Relaxed crystal structures

BeB2O4 (R-3), relaxed in r2SCAN:
{"group": "R-3", "cell": {"a": 11.62, "c": 7.653}, "sites": [["Be", "18f", 0.0162, 0.2109, 0.2508], ["B", "18f", 0.0097, 0.2064, 0.9171], ["B", "18f", 0.0186, 0.2127, 0.5837], ["O", "18f", 0.002, 0.6596, 0.7501], ["O", "18f", 0.0753, 0.2027, 0.7513], ["O", "18f", 0.0872, 0.2096, 0.071], ["O", "18f", 0.0954, 0.213, 0.4295]]}

CaB2O4 (P63), relaxed in r2SCAN:
{"group": "P6_3", "cell": {"a": 8.893, "c": 7.304}, "sites": [["Ca", "2a", 0, 0, 0.308], ["Ca", "6c", 0.5169, 0.4827, 0.2728], ["B", "2b", "1/3", "2/3", 0.1039], ["B", "2b", "1/3", "2/3", 0.4891], ["B", "6c", 0.1703, 0.3268, 0.0897], ["B", "6c", 0.1688, 0.3261, 0.4733], ["O", "2b", "1/3", "2/3", 0.2976], ["O", "6c", 0.2234, 0.3222, 0.2813], ["O", "6c", -0.008, 0.1813, 0.0706], ["O", "6c", 0.2924, 0.3034, 0.9718], ["O", "6c", 0.1857, 0.4972, 0.0368], ["O", "6c", 0.2838, 0.4932, 0.5644]]}

CaAl2O4 (Pnma), relaxed in PBE0:
{"group": "Pnma", "cell": {"a": 8.899, "b": 2.865, "c": 10.302}, "sites": [["Ca", "4c", 0.2422, 0.25, 0.1559], ["Al", "4c", 0.0618, 0.25, 0.3892], ["Al", "4c", 0.0812, 0.25, 0.8973], ["O", "4c", 0.0773, 0.25, 0.5719], ["O", "4c", 0.2968, 0.25, 0.8466], ["O", "4c", 0.3857, 0.25, 0.5196], ["O", "4c", 0.4739, 0.25, 0.2845]]}
